Relaxed structures: CdGa4O7

One point defect at a time was put into CdGa4O7: Ga vacancy (site 2 of 2); O interstitial. The perfect cell has 24 atoms. Its lattice was held, and the atoms relaxed.

CdGa4O7 (C2/c), relaxed in HSE06:
{"group": "C2/c", "cell": {"a": 12.967, "b": 9.107, "c": 5.596, "beta": 104.53}, "sites": [["Cd", "4e", 0, 0.2152, 0.75], ["Ga", "8f", 0.1224, 0.436, 0.2366], ["Ga", "8f", 0.1548, 0.0835, 0.321], ["O", "4e", 0, 0.4653, 0.75], ["O", "8f", 0.1111, 0.247, 0.1352], ["O", "8f", 0.1122, 0.0722, 0.6091], ["O", "8f", 0.1964, 0.4425, 0.5701]]}

CdGa4O7 (C2/c), relaxed in r2SCAN+D3(BJ)-ATM:
{"group": "C2/c", "cell": {"a": 12.89, "b": 9.08, "c": 5.579, "beta": 104.53}, "sites": [["Cd", "4e", 0, 0.2157, 0.75], ["Ga", "8f", 0.1226, 0.436, 0.2362], ["Ga", "8f", 0.1546, 0.084, 0.3199], ["O", "4e", 0, 0.465, 0.75], ["O", "8f", 0.1115, 0.2472, 0.132], ["O", "8f", 0.1122, 0.0727, 0.6086], ["O", "8f", 0.196, 0.4393, 0.5716]]}

A neutral Ga vacancy (site 2 of 2) in CdGa4O7 (C2/c), 24-atom cell, spin-polarized, relaxed in HSE06:
23
Lattice="1.4318 0 -5.4099 -6.4833 -4.5533 -0.0329 -6.4833 4.5533 -0.0329" pbc="T T T"
O -2.568 0.544 -5.059
O -3.718 -2.192 -4.972
O -10.04 -1.155 -4.847
Ga -0.825 0.81 -4.428
Ga -3.823 -0.528 -4.195
Ga -7.119 -0.465 -4.067
Cd -5.518 2.556 -4.026
O -5.416 0.302 -3.907
O -7.044 -2.209 -3.533
O -0.475 -0.525 -3.192
O -8.12 0.699 -3.152
O -3.3 -0.581 -2.381
O -11.237 0.582 -2.099
O -4.471 2.247 -2.034
Ga -1.557 -0.795 -1.725
Cd -6.36 -2.521 -1.452
Ga -4.496 0.524 -1.48
Ga -7.705 0.633 -1.417
O -6.102 -0.319 -1.151
Ga -10.623 -0.839 -1.071
O -7.694 2.312 -0.72
O -1.311 0.628 -0.57
O -8.907 -0.473 -0.501

A neutral Ga vacancy (site 2 of 2) in CdGa4O7 (C2/c), 24-atom cell, spin-polarized, relaxed in PBEsol:
23
Lattice="1.441 0 -5.3978 -6.4687 -4.5531 -0.0178 -6.4687 4.5531 -0.0178" pbc="T T T"
O -2.531 0.457 -5.054
O -3.841 -2.333 -4.91
O -9.817 -1.209 -4.671
Ga -0.796 0.839 -4.432
Ga -3.838 -0.638 -4.24
Ga -7.123 -0.458 -4.053
Cd -5.302 2.591 -4.028
O -5.394 0.298 -3.847
O -7.03 -2.198 -3.46
O -0.395 -0.532 -3.197
O -8.134 0.749 -3.155
O -3.27 -0.618 -2.402
O -11.424 0.47 -2.126
O -4.473 2.253 -1.986
Ga -1.525 -0.742 -1.719
Ga -4.466 0.509 -1.506
Cd -6.216 -2.457 -1.425
Ga -7.726 0.677 -1.394
O -6.117 -0.289 -1.129
Ga -10.715 -0.797 -0.979
O -7.613 2.36 -0.692
O -1.313 0.713 -0.608
O -8.934 -0.41 -0.495

A neutral Ga vacancy (site 2 of 2) in CdGa4O7 (C2/c), 24-atom cell, spin-polarized, relaxed in r2SCAN:
23
Lattice="1.4299 0 -5.4024 -6.4635 -4.548 -0.0297 -6.4635 4.548 -0.0297" pbc="T T T"
O -2.557 0.518 -5.035
O -3.749 -2.236 -4.947
O -9.968 -1.152 -4.814
Ga -0.815 0.824 -4.418
Ga -3.818 -0.572 -4.186
Ga -7.112 -0.449 -4.069
Cd -5.448 2.561 -4.012
O -5.399 0.293 -3.885
O -7.05 -2.188 -3.515
O -0.444 -0.51 -3.174
O -8.104 0.743 -3.16
O -3.287 -0.613 -2.368
O -11.251 0.535 -2.171
O -4.445 2.232 -2.014
Ga -1.541 -0.783 -1.712
Cd -6.29 -2.514 -1.458
Ga -4.472 0.509 -1.466
Ga -7.69 0.646 -1.418
Ga -10.625 -0.817 -1.071
O -6.093 -0.32 -1.144
O -7.64 2.319 -0.706
O -1.306 0.649 -0.572
O -8.9 -0.441 -0.509

A neutral Ga vacancy (site 2 of 2) in CdGa4O7 (C2/c), 24-atom cell, spin-polarized, relaxed in r2SCAN+D3(BJ)-ATM:
23
Lattice="1.4249 0 -5.3935 -6.4449 -4.54 -0.0307 -6.4449 4.54 -0.0307" pbc="T T T"
O -2.551 0.512 -5.026
O -3.745 -2.253 -4.931
O -9.937 -1.137 -4.804
Ga -0.812 0.826 -4.41
Ga -3.808 -0.585 -4.183
Ga -7.101 -0.444 -4.067
Cd -5.428 2.553 -4.006
O -5.384 0.287 -3.872
O -7.045 -2.179 -3.505
O -0.434 -0.507 -3.166
O -8.084 0.759 -3.162
O -3.278 -0.622 -2.364
O -11.22 0.536 -2.184
O -4.43 2.227 -2.012
Ga -1.534 -0.781 -1.708
Cd -6.265 -2.505 -1.46
Ga -4.457 0.506 -1.467
Ga -7.669 0.648 -1.421
Ga -10.6 -0.81 -1.075
O -6.078 -0.319 -1.137
O -7.616 2.316 -0.701
O -1.3 0.654 -0.572
O -8.874 -0.444 -0.515

A neutral O interstitial in CdGa4O7 (C2/c), 24-atom cell, relaxed in HSE06:
25
Lattice="1.4318 0 -5.4099 -6.4833 -4.5533 -0.0329 -6.4833 4.5533 -0.0329" pbc="T T T"
O -2.669 0.532 -5.041
O -10.228 -0.636 -4.749
O -3.889 -2.306 -4.621
Ga -0.912 0.741 -4.415
Ga -3.921 -0.554 -4.192
O -5.525 0.331 -4.018
Ga -7.098 -0.615 -3.942
Cd -5.404 2.643 -3.912
Ga -10.012 0.799 -3.619
O -7.096 -2.34 -3.41
O -0.662 -0.678 -3.259
O -8.244 0.521 -3.021
O -3.412 -0.386 -2.411
O -11.02 0.635 -2.098
O -4.54 2.326 -1.909
Ga -1.702 -0.685 -1.765
Ga -4.607 0.594 -1.428
Cd -6.173 -2.644 -1.317
O -6.152 -0.4 -1.277
Ga -7.762 0.51 -1.226
Ga -10.755 -0.751 -0.917
O -8.644 2.347 -0.787
O -7.126 2.232 -0.727
O -1.335 0.612 -0.531
O -8.968 -0.574 -0.347

A neutral O interstitial in CdGa4O7 (C2/c), 24-atom cell, relaxed in PBEsol:
25
Lattice="1.441 0 -5.3978 -6.4687 -4.5531 -0.0178 -6.4687 4.5531 -0.0178" pbc="T T T"
O -2.692 0.568 -4.992
O -10.221 -0.626 -4.7
O -3.888 -2.296 -4.614
Ga -0.904 0.765 -4.397
O -5.512 0.361 -4.276
Ga -3.892 -0.556 -4.122
Cd -5.41 2.662 -3.927
Ga -7.068 -0.586 -3.809
Ga -9.989 0.807 -3.564
O -7.07 -2.344 -3.344
O -0.686 -0.697 -3.289
O -8.234 0.573 -2.931
O -3.407 -0.463 -2.34
O -11.01 0.64 -2.044
O -4.53 2.321 -1.927
Ga -1.641 -0.757 -1.727
O -6.152 -0.39 -1.531
Ga -4.589 0.598 -1.392
Cd -6.18 -2.645 -1.284
Ga -7.74 0.505 -1.08
Ga -10.73 -0.763 -0.875
O -6.969 2.34 -0.844
O -8.539 2.273 -0.596
O -1.359 0.615 -0.537
O -8.96 -0.654 -0.27

A neutral O interstitial in CdGa4O7 (C2/c), 24-atom cell, relaxed in r2SCAN:
25
Lattice="1.4299 0 -5.4024 -6.4635 -4.548 -0.0297 -6.4635 4.548 -0.0297" pbc="T T T"
O -2.69 0.558 -4.997
O -10.209 -0.629 -4.74
O -3.886 -2.29 -4.617
Ga -0.918 0.762 -4.394
O -5.507 0.357 -4.182
Ga -3.898 -0.553 -4.126
Ga -7.076 -0.589 -3.895
Cd -5.414 2.648 -3.938
Ga -9.99 0.802 -3.606
O -7.075 -2.324 -3.382
O -0.684 -0.677 -3.268
O -8.228 0.563 -2.996
O -3.404 -0.458 -2.343
O -10.994 0.635 -2.081
O -4.514 2.31 -1.928
Ga -1.654 -0.75 -1.722
O -6.147 -0.381 -1.432
Ga -4.586 0.593 -1.391
Cd -6.178 -2.634 -1.302
Ga -7.748 0.517 -1.172
Ga -10.72 -0.764 -0.912
O -6.993 2.322 -0.861
O -8.562 2.26 -0.633
O -1.355 0.6 -0.521
O -8.942 -0.632 -0.33

A neutral O interstitial in CdGa4O7 (C2/c), 24-atom cell, relaxed in r2SCAN+D3(BJ)-ATM:
25
Lattice="1.4249 0 -5.3935 -6.4449 -4.54 -0.0307 -6.4449 4.54 -0.0307" pbc="T T T"
O -2.688 0.567 -4.986
O -10.184 -0.629 -4.731
O -3.875 -2.285 -4.614
Ga -0.916 0.766 -4.388
O -5.493 0.358 -4.208
Ga -3.885 -0.553 -4.116
Ga -7.058 -0.583 -3.876
Cd -5.404 2.642 -3.935
Ga -9.964 0.802 -3.6
O -7.059 -2.319 -3.371
O -0.686 -0.677 -3.269
O -8.206 0.573 -2.984
O -3.396 -0.471 -2.334
O -10.966 0.634 -2.076
O -4.494 2.305 -1.934
Ga -1.644 -0.755 -1.718
O -6.13 -0.378 -1.462
Ga -4.57 0.593 -1.388
Cd -6.162 -2.627 -1.299
Ga -7.726 0.514 -1.155
Ga -10.691 -0.766 -0.911
O -6.961 2.325 -0.877
O -8.526 2.252 -0.609
O -1.354 0.602 -0.524
O -8.918 -0.642 -0.324
